Relaxed structures from a DFT study of an O vacancy near the interface of SiO2 on the polar faces of GaN

They can include metastable forms and reference structures, such as a clean host or a free molecule. Learned potentials proposed many of the starting structures, and made any amorphous part.

A periodic cell (Ga79H6N75O72Si33), relaxed in HSE06:
265
Lattice="11.4786 0 0 -0.4415 11.4701 0 0.483 -0.349 25.1699" pbc="T T T"
N 8.449 7.244 0.496
N 2.289 8.88 0.451
N 4.585 11.145 0.62
N 9.369 4.217 0.697
N 6.237 4.913 0.748
N 3.212 5.762 0.723
N 0.108 6.508 0.728
N 5.4 8.044 0.695
N 10.697 9.596 0.835
N 1.876 0.487 0.867
N 10.302 1.224 0.914
N 7.184 1.957 0.907
N 0.999 3.497 0.859
N 7.707 10.395 0.853
N 4.099 2.752 0.978
Ga 4.061 9.378 1.227
Ga 8.003 5.471 1.257
Ga 1.869 7.089 1.273
Ga 10.243 7.766 1.255
Ga 7.188 8.583 1.322
Ga 1.015 10.116 1.332
Ga 6.745 0.147 1.402
Ga 3.707 0.913 1.361
Ga 8.964 2.466 1.44
Ga 2.752 4.025 1.443
Ga 11.111 4.768 1.367
Ga 4.986 6.234 1.374
Ga 0.552 1.733 1.51
Ga 5.869 3.219 1.53
Ga 9.443 10.923 1.498
N 10.239 7.798 3.244
N 4.08 9.34 3.225
N 3.668 0.912 3.339
N 11.134 4.745 3.322
N 8.048 5.52 3.25
N 4.975 6.279 3.314
N 1.887 7.068 3.253
N 7.179 8.559 3.276
N 1.011 10.09 3.289
N 6.74 0.143 3.355
N 0.571 1.699 3.427
N 8.94 2.461 3.39
N 5.857 3.215 3.442
N 2.755 4 3.374
N 9.407 10.868 3.42
Ga 0.108 6.544 3.903
Ga 8.495 7.283 3.934
Ga 5.404 8.071 3.921
Ga 2.338 8.835 3.934
Ga 10.73 9.561 3.948
Ga 1.901 0.398 3.969
Ga 10.276 1.192 4.026
Ga 7.18 1.924 4.012
Ga 4.073 2.701 4.004
Ga 0.988 3.496 4
Ga 9.362 4.264 3.962
Ga 6.306 5.021 3.978
Ga 3.205 5.792 3.95
Ga 7.625 10.336 3.972
Ga 4.532 11.1 3.965
N 1.886 0.392 5.92
N 7.165 1.927 5.946
N 0.989 3.474 5.929
N 9.361 4.256 5.911
N 6.296 5.014 5.925
N 3.219 5.774 5.894
N 0.117 6.533 5.875
N 8.496 7.288 5.897
N 5.417 8.061 5.893
N 2.341 8.838 5.894
N 10.738 9.567 5.899
N 7.626 10.333 5.926
N 4.536 11.1 5.926
N 10.276 1.174 5.971
N 4.068 2.705 5.953
Ga 8.93 2.463 6.535
Ga 11.138 4.742 6.527
Ga 1.896 7.047 6.502
Ga 10.261 7.8 6.534
Ga 9.406 10.828 6.543
Ga 6.747 0.138 6.566
Ga 3.643 0.903 6.555
Ga 0.586 1.683 6.563
Ga 5.849 3.227 6.553
Ga 2.742 4.004 6.556
Ga 8.044 5.52 6.587
Ga 4.975 6.282 6.568
Ga 7.179 8.556 6.566
Ga 4.104 9.32 6.57
Ga 1.006 10.09 6.571
N 1.919 7.044 8.429
N 6.758 0.138 8.522
N 3.638 0.902 8.504
N 0.6 1.668 8.517
N 8.914 2.453 8.46
N 5.838 3.228 8.499
N 2.712 4.009 8.495
N 11.134 4.715 8.469
N 8.026 5.509 8.549
N 4.981 6.271 8.531
N 10.257 7.798 8.489
N 7.191 8.555 8.531
N 4.121 9.315 8.544
N 1.009 10.092 8.545
N 9.429 10.808 8.492
Ga 10.262 1.172 9.005
Ga 0.151 6.518 8.997
Ga 7.157 1.948 9.127
Ga 4.045 2.728 9.061
Ga 9.365 4.22 9.12
Ga 2.326 8.794 9.132
Ga 4.54 11.132 9.12
Ga 1.902 0.396 9.221
Ga 0.969 3.458 9.18
Ga 6.258 4.982 9.232
Ga 3.206 5.771 9.173
Ga 8.505 7.282 9.191
Ga 5.454 8.024 9.198
Ga 10.745 9.542 9.203
Ga 7.668 10.34 9.159
N 10.229 1.177 10.88
N 3.985 2.754 10.946
N 0.213 6.512 10.863
N 7.119 1.95 11.076
N 9.35 4.197 11.053
N 3.217 5.76 11.098
N 2.366 8.793 11.075
N 7.739 10.362 11.106
N 4.529 11.144 11.103
N 0.892 3.421 11.198
N 6.213 4.946 11.239
N 8.506 7.263 11.169
N 5.476 8.045 11.215
N 1.928 0.403 11.269
N 10.794 9.479 11.252
Ga 4.119 9.333 11.461
Ga 8.919 2.408 11.65
Ga 11.097 4.83 11.595
Ga 6.795 0.152 11.689
Ga 3.742 1.042 11.73
Ga 0.431 1.565 11.692
Ga 5.714 3.112 11.723
Ga 10.343 7.587 11.658
Ga 9.539 10.902 11.661
Ga 2.708 3.991 11.783
Ga 8.015 5.439 11.758
Ga 1.885 6.997 11.772
Ga 4.912 6.255 11.943
Ga 7.264 8.612 11.868
Ga 1.105 10.034 11.917
O 10.63 5.998 13.058
O 10.994 0.34 13.156
O 4.862 2.042 13.214
H 2.71 3.911 13.312
H 1.652 6.96 13.285
O 6.65 -0.159 13.431
O 8.97 1.986 13.411
O 8.182 5.278 13.543
O 1.602 9.822 13.643
O 7.387 8.933 13.657
O 4.813 6.32 13.767
Si 9.851 0.919 14.224
Si 9.598 5.534 14.239
Si 7.089 10.357 14.372
O 8.535 11.094 14.674
Si 4.948 2.401 14.823
O 6.073 3.585 14.901
O 3.217 8.051 14.868
O 10.105 4.209 14.987
Si 2.445 9.467 14.955
Si 3.952 6.63 15.096
O 3.591 10.605 15.102
O 2.814 5.467 15.291
O 9.617 6.777 15.273
O 3.506 2.904 15.357
O 10.592 1.647 15.458
O 0.963 3.485 15.665
O 6.168 10.251 15.707
O 5.431 1.189 15.762
Si 10.882 3.169 15.942
Si 2.471 4.017 15.92
Si 4.815 11.072 16.049
O 7.394 5.735 16.052
Si 6.778 4.224 16.212
O 1.546 9.467 16.279
Si 8.521 6.862 16.444
O 4.807 6.724 16.511
O 8.17 8.436 16.65
O 7.871 3.188 16.789
O 10.513 9.744 16.762
O 5.602 4.382 17.32
Si 9.039 9.577 17.419
O 10.341 3.28 17.483
O 2.549 4.154 17.503
Si 0.487 9.488 17.466
O 4.45 10.818 17.599
O 8.163 10.929 17.617
Si 5.265 5.886 17.844
O 9.123 6.392 17.867
Si 8.829 3.111 18.104
O 0.551 8.07 18.263
O 0.861 10.705 18.485
O 6.604 6.357 18.676
O 8.633 1.721 18.905
Si 2.736 4.848 18.928
O 4.041 5.817 18.891
O 9.423 9.164 18.944
Si 8.221 0.151 19.068
O 8.377 4.298 19.13
Si 8.138 5.908 19.063
Si 5.061 -0.244 19.154
O 1.444 5.749 19.316
O 6.648 0.001 19.417
O 4.24 1.141 19.388
Si 0.974 7.273 19.611
O 2.986 3.599 19.899
Si 1.179 -0.182 19.996
O 1.751 1.327 20.145
O 4.04 10.001 20.066
O 2.262 8.014 20.242
Si 9.339 10.21 20.21
Si 3.213 2.052 20.266
O 8.579 6.628 20.429
O 10.655 11.158 20.417
O 11.184 7.24 20.64
Si 2.842 9.345 20.947
O 1.626 10.409 21.015
Si 9.7 7.471 21.244
O 9.317 9.056 21.371
O 3.899 2.196 21.72
O 5.353 0.074 22.353
O 3.21 8.932 22.479
Si 4.814 1.499 22.83
O 9.618 6.859 22.774
O 5.698 8.989 23.422
O 4.917 4.518 23.5
O 11.023 4.662 23.534
O 1.102 7.676 23.54
O 6.019 2.275 23.591
O 9.8 2.269 23.607
O 8.35 4.438 23.632
O 2.321 5.07 23.572
O 6.961 6.601 23.655
O 7.778 -0.212 23.806
O 1.124 1.211 23.752
O 4.262 6.941 23.82
Si 2.274 8.721 23.8
O 8.281 8.684 23.84
Ga 5.591 10.727 23.8
O 9.9 10.686 23.843
Ga 0.758 5.925 23.935
Si 8.512 7.102 23.924
O 1.637 10.223 23.887
O 3.704 1.033 23.985
Si 9.781 3.805 24.042
Ga 6.591 4.037 23.968
Ga 10.856 0.925 24.111
Si 3.769 5.412 24.096
Si 5.722 7.588 24.096
Si 2.307 0.295 24.281
Si 8.434 10.21 24.256
H 1.494 3.087 25.008
H 11.129 9.369 24.99
H 7.634 1.57 25.053
H 4.666 2.42 25.135

A periodic cell (Ga158H12N150O145Si66, charge +2), relaxed in HSE06:
531
Lattice="11.0371 11.4701 0 -11.9201 11.4701 0 0.483 -0.349 25.1699" pbc="T T T"
N 2.3 8.872 0.447
N -3.025 7.23 0.513
N -9.192 8.868 0.452
N -3.475 18.719 0.527
N -6.89 11.135 0.614
N 4.594 11.141 0.597
N -2.097 4.205 0.7
N 3.225 5.753 0.716
N 0.119 6.499 0.725
N -6.074 8.037 0.694
N 5.404 8.038 0.698
N -2.544 15.676 0.714
N 5.806 16.373 0.749
N 2.779 17.223 0.722
N -0.329 17.965 0.739
N -0.77 9.586 0.833
N 7.714 10.36 0.8
N -5.674 16.37 0.753
N -1.216 21.054 0.832
N -1.171 1.209 0.912
N 1.009 3.484 0.858
N -3.763 10.374 0.853
N -10.04 11.942 0.864
N 1.45 11.953 0.854
N -1.607 12.677 0.92
N -4.724 13.414 0.91
N 6.758 13.413 0.892
N 0.566 14.959 0.863
N -7.81 14.209 0.978
N 3.67 14.213 0.968
Ga -7.409 9.371 1.229
Ga 4.069 9.376 1.224
Ga -3.464 5.456 1.269
Ga 1.881 7.081 1.271
Ga -1.224 7.757 1.258
Ga -4.284 8.57 1.334
Ga 7.184 8.576 1.348
Ga -10.461 10.107 1.344
Ga 1.024 10.113 1.328
Ga -3.912 16.924 1.276
Ga 1.437 18.547 1.283
Ga -1.667 19.23 1.272
Ga -2.504 2.457 1.443
Ga 2.763 4.014 1.441
Ga -0.355 4.758 1.37
Ga 4.995 6.222 1.377
Ga -5.166 11.603 1.399
Ga 6.32 11.601 1.378
Ga -8.206 12.371 1.365
Ga 3.278 12.376 1.359
Ga 2.321 15.484 1.444
Ga -0.803 16.222 1.385
Ga 4.556 17.695 1.376
Ga 0.558 1.722 1.513
Ga -2.028 10.908 1.503
Ga 9.441 10.906 1.486
Ga 0.121 13.193 1.511
Ga -2.945 13.919 1.45
Ga -6.04 14.674 1.537
Ga 5.44 14.675 1.525
N 1.902 7.066 3.248
N -1.226 7.795 3.245
N -7.389 9.335 3.224
N 4.095 9.339 3.218
N -0.33 4.741 3.325
N -3.415 5.514 3.255
N -6.489 6.275 3.314
N 4.991 6.276 3.314
N -4.288 8.554 3.283
N 7.192 8.558 3.286
N -10.459 10.087 3.295
N 1.023 10.09 3.285
N 6.318 11.607 3.336
N -8.242 12.376 3.341
N 3.241 12.378 3.333
N -0.773 16.211 3.336
N -3.858 16.985 3.261
N 1.457 18.535 3.256
N -1.668 19.265 3.253
N 0.583 1.694 3.428
N -2.523 2.456 3.39
N 2.769 3.996 3.373
N -2.06 10.864 3.423
N 9.415 10.863 3.409
N -5.167 11.608 3.355
N 0.144 13.166 3.428
N -2.965 13.925 3.398
N -6.046 14.679 3.446
N 5.434 14.679 3.436
N 2.327 15.467 3.375
Ga 3.22 5.79 3.945
Ga 0.123 6.542 3.9
Ga -2.969 7.278 3.936
Ga -6.062 8.068 3.925
Ga 5.414 8.068 3.924
Ga -9.128 8.833 3.937
Ga 2.352 8.835 3.927
Ga -0.737 9.559 3.949
Ga 2.779 17.261 3.948
Ga -0.319 18.012 3.912
Ga -3.412 18.748 3.943
Ga -1.19 1.186 4.027
Ga 1.002 3.491 4.001
Ga -2.102 4.258 3.965
Ga -5.158 5.016 3.978
Ga -3.84 10.332 3.977
Ga 7.639 10.335 3.978
Ga -6.933 11.095 3.966
Ga 4.551 11.098 3.956
Ga -10.008 11.865 3.974
Ga 1.474 11.866 3.968
Ga -1.629 12.656 4.032
Ga -4.724 13.387 4.019
Ga 6.756 13.388 4.008
Ga -7.831 14.167 4.002
Ga 3.65 14.168 3.997
Ga 0.562 14.961 4.005
Ga -2.546 15.725 3.973
Ga -5.601 16.485 3.985
Ga -1.182 21.031 3.954
N 1.007 3.474 5.934
N -2.1 4.254 5.915
N -5.162 5.016 5.924
N 3.241 5.781 5.888
N 0.136 6.538 5.87
N -2.966 7.288 5.898
N -6.045 8.065 5.895
N 5.437 8.064 5.893
N -9.12 8.841 5.896
N 2.362 8.841 5.886
N -0.726 9.572 5.901
N -3.832 10.334 5.93
N 7.648 10.335 5.929
N -6.924 11.099 5.929
N 4.56 11.102 5.918
N -10.019 11.864 5.927
N 1.463 11.867 5.922
N 6.749 13.397 5.944
N 3.653 14.177 5.944
N 0.565 14.946 5.938
N -2.544 15.723 5.923
N -5.604 16.485 5.931
N 2.797 17.254 5.892
N -0.306 18.01 5.881
N -3.407 18.757 5.904
N -1.168 21.042 5.905
N -1.182 1.174 5.974
N -1.624 12.646 5.979
N -4.731 13.397 5.954
N -7.828 14.176 5.95
Ga -2.525 2.461 6.543
Ga 2.769 4.011 6.538
Ga -0.325 4.75 6.518
Ga 1.916 7.052 6.494
Ga -1.201 7.804 6.53
Ga -8.258 12.377 6.547
Ga 3.226 12.377 6.538
Ga 5.434 14.699 6.548
Ga 2.329 15.481 6.535
Ga -0.769 16.221 6.523
Ga 1.474 18.524 6.507
Ga -1.643 19.275 6.538
Ga 0.602 1.683 6.57
Ga -3.414 5.521 6.59
Ga -6.481 6.286 6.564
Ga 4.996 6.285 6.565
Ga -4.281 8.559 6.567
Ga 7.198 8.558 6.568
Ga -7.359 9.32 6.575
Ga 4.123 9.323 6.564
Ga -10.455 10.089 6.572
Ga 1.024 10.09 6.559
Ga -2.056 10.833 6.553
Ga 9.424 10.835 6.555
Ga -5.153 11.609 6.567
Ga 6.327 11.611 6.563
Ga 0.159 13.154 6.569
Ga -2.967 13.929 6.554
Ga -6.047 14.698 6.556
Ga -3.857 16.989 6.598
N 1.943 7.054 8.421
N 1.499 18.53 8.438
N 0.625 1.679 8.544
N 2.751 4.029 8.476
N -0.33 4.734 8.461
N -6.468 6.282 8.527
N 5.011 6.282 8.529
N -1.206 7.808 8.482
N -4.267 8.563 8.532
N 7.215 8.563 8.534
N 4.143 9.322 8.539
N 1.03 10.097 8.533
N -2.033 10.824 8.507
N 9.45 10.825 8.507
N -5.139 11.613 8.52
N 6.343 11.615 8.518
N -8.261 12.383 8.498
N 3.226 12.383 8.489
N 0.18 13.151 8.542
N -2.975 13.919 8.489
N 8.506 13.923 8.477
N -6.052 14.704 8.505
N 5.429 14.705 8.497
N 2.313 15.498 8.472
N -0.775 16.207 8.466
N -1.648 19.281 8.491
N -3.426 5.513 8.557
N -7.343 9.318 8.553
N -10.449 10.095 8.55
N -3.868 16.98 8.565
Ga 0.172 6.538 8.987
Ga 9.842 12.645 9.043
Ga -7.85 14.209 9.048
Ga 3.633 14.209 9.042
Ga -0.273 18.008 8.996
Ga 1.007 3.502 9.128
Ga -2.089 4.224 9.129
Ga 2.348 8.803 9.125
Ga -6.916 11.14 9.107
Ga 4.567 11.139 9.104
Ga -1.638 12.639 9.052
Ga -4.74 13.415 9.137
Ga 6.744 13.421 9.127
Ga 0.567 14.977 9.12
Ga -2.533 15.688 9.141
Ga 3.236 5.79 9.161
Ga -2.954 7.292 9.193
Ga -6.001 8.033 9.2
Ga 5.479 8.033 9.196
Ga -0.718 9.552 9.198
Ga -3.796 10.344 9.172
Ga 7.688 10.345 9.166
Ga -9.983 11.857 9.202
Ga 1.499 11.859 9.18
Ga -5.639 16.462 9.236
Ga 5.842 16.464 9.227
Ga 2.796 17.26 9.159
Ga -3.395 18.758 9.196
Ga 1.903 20.277 9.159
Ga -1.159 21.023 9.21
N 0.241 6.537 10.854
N 9.849 12.653 10.948
N -7.911 14.241 10.933
N 3.576 14.238 10.928
N -0.208 18.008 10.865
N -1.623 12.644 10.964
N 0.949 3.495 11.142
N -2.097 4.197 11.074
N 3.255 5.79 11.085
N -9.095 8.824 11.126
N 2.386 8.817 11.072
N -3.736 10.368 11.114
N 7.753 10.373 11.11
N -6.937 11.164 11.071
N 4.552 11.158 11.08
N -4.773 13.416 11.089
N 6.715 13.422 11.079
N 0.513 14.974 11.131
N -2.54 15.657 11.088
N 2.813 17.257 11.082
N -2.954 7.276 11.175
N -5.981 8.057 11.223
N 5.501 8.062 11.221
N -0.668 9.485 11.209
N 5.796 16.433 11.245
N -3.396 18.739 11.18
N -1.115 20.956 11.229
N -9.965 11.872 11.31
N 1.521 11.885 11.268
N -5.685 16.431 11.255
Ga 4.142 9.351 11.444
Ga 0.539 1.666 11.5
Ga -7.325 9.36 11.459
Ga 0.108 13.147 11.463
Ga -0.356 4.866 11.579
Ga -1.113 7.616 11.641
Ga -0.799 16.331 11.587
Ga -1.56 19.083 11.648
Ga -1.947 10.866 11.728
Ga 9.543 10.884 11.717
Ga -5.118 11.62 11.709
Ga 6.369 11.626 11.69
Ga -8.144 12.528 11.719
Ga 3.338 12.524 11.707
Ga -2.974 13.862 11.707
Ga 8.508 13.878 11.691
Ga -6.176 14.59 11.702
Ga 5.31 14.594 11.692
Ga 2.758 4.03 11.763
Ga -3.438 5.454 11.757
Ga 1.914 7.018 11.764
Ga 2.32 15.496 11.755
Ga -3.881 16.916 11.77
Ga 1.471 18.476 11.773
Ga -4.2 8.625 11.893
Ga 7.284 8.626 11.875
Ga 1.091 10.037 11.899
Ga 4.492 17.749 11.943
Ga 4.934 6.282 11.951
Ga 0.635 21.495 11.967
O -0.83 6.044 13.046
O -1.263 17.486 13.067
O -7.049 13.493 13.189
O 4.461 13.495 13.183
H 2.729 3.941 13.292
H 1.711 6.939 13.28
O 10.3 11.502 13.316
H 2.298 15.381 13.283
H 1.256 18.357 13.283
O -5.451 11.151 13.4
O 6.13 11.245 13.418
O -1.272 11.4 13.357
O -3.076 13.34 13.437
O 8.451 13.392 13.44
O -3.279 5.293 13.551
O 1.493 9.735 13.635
O -3.72 16.775 13.566
O -4.091 8.919 13.697
O 7.433 8.955 13.676
O 0.871 21.113 13.747
O 4.79 6.393 13.782
O 4.321 17.826 13.776
Si -1.856 5.571 14.22
Si -2.287 16.997 14.235
Si -2.276 12.246 14.315
Si 9.28 12.31 14.293
Si -4.577 10.283 14.435
Si 6.992 10.33 14.406
Si -6.991 13.827 14.796
Si 4.524 13.857 14.779
O -1.325 4.227 14.925
O 8.3 11.172 14.948
O -5.865 15.01 14.906
O 5.606 15.085 14.862
O -1.775 15.646 14.933
O 3.176 8.084 14.974
Si -9.262 9.336 15.024
Si 2.33 9.463 14.96
O -3.308 11.168 14.971
O 2.657 19.47 14.958
Si 3.936 6.662 15.122
O 3.425 10.674 15.064
Si 3.453 18.069 15.107
O -8.245 10.582 15.209
O 2.822 5.473 15.321
O -1.859 6.799 15.276
O 3.068 14.306 15.306
O -8.418 14.364 15.322
O 2.349 16.871 15.295
O -2.27 18.216 15.317
O -1.406 13.053 15.434
O -0.93 1.64 15.454
O 0.99 3.455 15.633
O -5.635 10.065 15.664
O 5.982 10.149 15.686
O -6.603 12.556 15.704
O 5.021 12.641 15.732
O 0.526 14.849 15.651
Si -0.572 3.168 15.868
Si 2.489 4.005 15.908
Si -1.051 14.562 15.885
Si 2.025 15.4 15.881
O -4.148 5.856 16.005
Si -6.904 10.994 16.031
Si 4.681 11.066 15.981
Si 6.323 15.799 16.12
O -4.524 17.198 16.074
Si -5.149 15.676 16.192
O 1.422 9.495 16.281
Si -2.982 6.943 16.41
Si -3.41 18.328 16.432
O 0.86 20.607 16.408
O -6.733 6.706 16.527
O 4.818 6.724 16.532
O -3.331 8.507 16.645
O 8.128 8.456 16.576
O -4.033 14.644 16.716
O 7.487 14.804 16.659
O -1.057 9.906 16.912
O -1.559 21.413 17.069
O -6.292 15.845 17.331
O 5.209 15.87 17.3
O -1.09 3.352 17.429
O -1.569 14.734 17.434
O 2.588 4.088 17.499
Si -2.542 9.64 17.51
Si 0.425 9.584 17.516
Si 8.819 9.596 17.457
O 2.18 15.497 17.471
O -7.262 10.787 17.589
O 4.319 10.868 17.551
O 7.914 10.95 17.582
Si -0.043 21.157 17.569
O -3.506 10.916 17.741
O -2.397 6.451 17.838
Si 4.827 17.358 17.841
Si 5.273 5.874 17.855
O -2.819 17.987 17.904
Si -2.612 3.314 17.971
Si -3.083 14.579 18.031
O 0.457 8.177 18.338
O -10.415 10.915 18.372
O 0.919 10.789 18.508
Si 7.299 12.008 18.54
O -4.897 6.4 18.688
O 6.604 6.362 18.712
O 8.104 13.324 18.706
Si 2.282 16.311 18.83
Si 2.719 4.853 18.895
O 4.053 5.779 18.901
O -3.328 13.234 18.866
O 3.62 17.216 18.903
O 1.032 17.39 18.91
O -2.194 9.159 19.024
O 8.92 9.201 19.035
O -3.527 15.78 19.035
O -0.389 20.014 18.952
O -3.093 4.369 19.085
Si -3.354 5.989 19.058
Si -7.058 11.285 19.103
Si 4.364 11.305 19.092
Si -3.956 11.76 19.059
Si -3.786 17.368 19.061
O 1.442 5.803 19.167
O 5.989 11.722 19.317
O -5.543 11.792 19.256
O 3.565 12.685 19.312
O -8.009 12.577 19.36
Si 0.963 7.287 19.595
Si 0.539 18.646 19.766
O 2.857 3.649 19.948
Si -10.67 11.361 19.941
O 2.324 15.155 19.945
Si -1.682 20.852 19.919
O 3.979 10.059 20.038
Si 0.72 11.311 20.036
O -7.46 10.007 20.053
O 10.705 10.906 20.096
O 2.25 8.028 20.235
O 1.577 1.414 20.301
O 1.19 12.845 20.271
Si -8.837 13.584 20.33
Si 2.628 13.606 20.307
O 1.803 19.463 20.268
O -2.886 6.624 20.448
Si -2.08 10.076 20.361
O -3.367 11.044 20.391
O -0.824 11.09 20.413
O -3.259 17.937 20.484
O -0.255 7.088 20.663
O -0.571 18.053 20.775
O -9.857 10.407 20.942
Si -8.62 9.352 20.965
Si 2.816 9.353 20.962
O 1.622 10.434 21.043
Si -1.712 7.349 21.308
O -1.9 20.098 21.281
Si -2.032 18.474 21.372
O -1.968 8.937 21.48
O -8.025 13.676 21.709
O 3.481 13.711 21.668
O -6.597 11.528 22.346
O 4.904 11.555 22.325
O -8.281 8.921 22.476
O 3.23 8.932 22.471
O -1.846 6.754 22.825
Si -7.119 12.958 22.828
Si 4.368 12.986 22.803
O -2.264 18.105 22.91
O -5.78 8.977 23.409
O 5.753 8.984 23.423
O 4.948 4.531 23.488
O -0.417 4.617 23.541
O 1.129 7.656 23.526
O 4.492 15.991 23.495
O 0.673 19.107 23.524
O -1.683 2.257 23.602
O -3.114 4.428 23.636
O 2.344 5.058 23.559
O -5.913 13.728 23.583
O -2.138 13.698 23.636
O 5.584 13.748 23.557
O -3.562 15.86 23.641
O -0.844 16.039 23.557
O 1.899 16.524 23.56
O 1.123 1.189 23.738
O -4.518 6.582 23.664
O 6.981 6.605 23.676
O 8.422 8.659 23.698
O 7.355 11.222 23.75
O 0.676 12.659 23.741
O 4.271 6.945 23.815
O -3.18 8.652 23.829
Si 2.292 8.708 23.804
Ga -5.881 10.718 23.789
O -1.576 10.658 23.842
Ga 5.599 10.731 23.776
O 9.92 10.687 23.805
O -4.139 11.234 23.817
O 3.818 18.411 23.819
Si 1.83 20.166 23.82
Ga 0.778 5.904 23.938
Si -2.965 7.069 23.95
O -9.837 10.206 23.87
O 1.662 10.213 23.879
O 3.248 12.526 23.942
Si -1.683 3.792 24.048
O -8.232 12.504 23.976
Ga -5.319 15.477 23.98
Ga 6.163 15.507 23.972
Ga 0.333 17.346 23.968
Si -3.4 18.554 23.978
Ga -0.623 0.921 24.118
Si 3.789 5.407 24.091
Si -5.752 7.581 24.097
Si 5.73 7.585 24.104
Ga -1.064 12.365 24.12
Si -2.129 15.234 24.064
Si 3.341 16.875 24.099
Si 8.458 10.179 24.204
Si -3.041 10.181 24.258
Si -9.618 11.749 24.283
Si 1.871 11.761 24.27
H 1.502 3.078 25.007
H -0.346 9.361 24.989
H 7.217 13.041 25.038
H 1.052 14.553 25.012
H -0.781 20.824 24.987
H -4.263 13.027 25.056
H -7.241 13.874 25.135
H 4.231 13.883 25.125
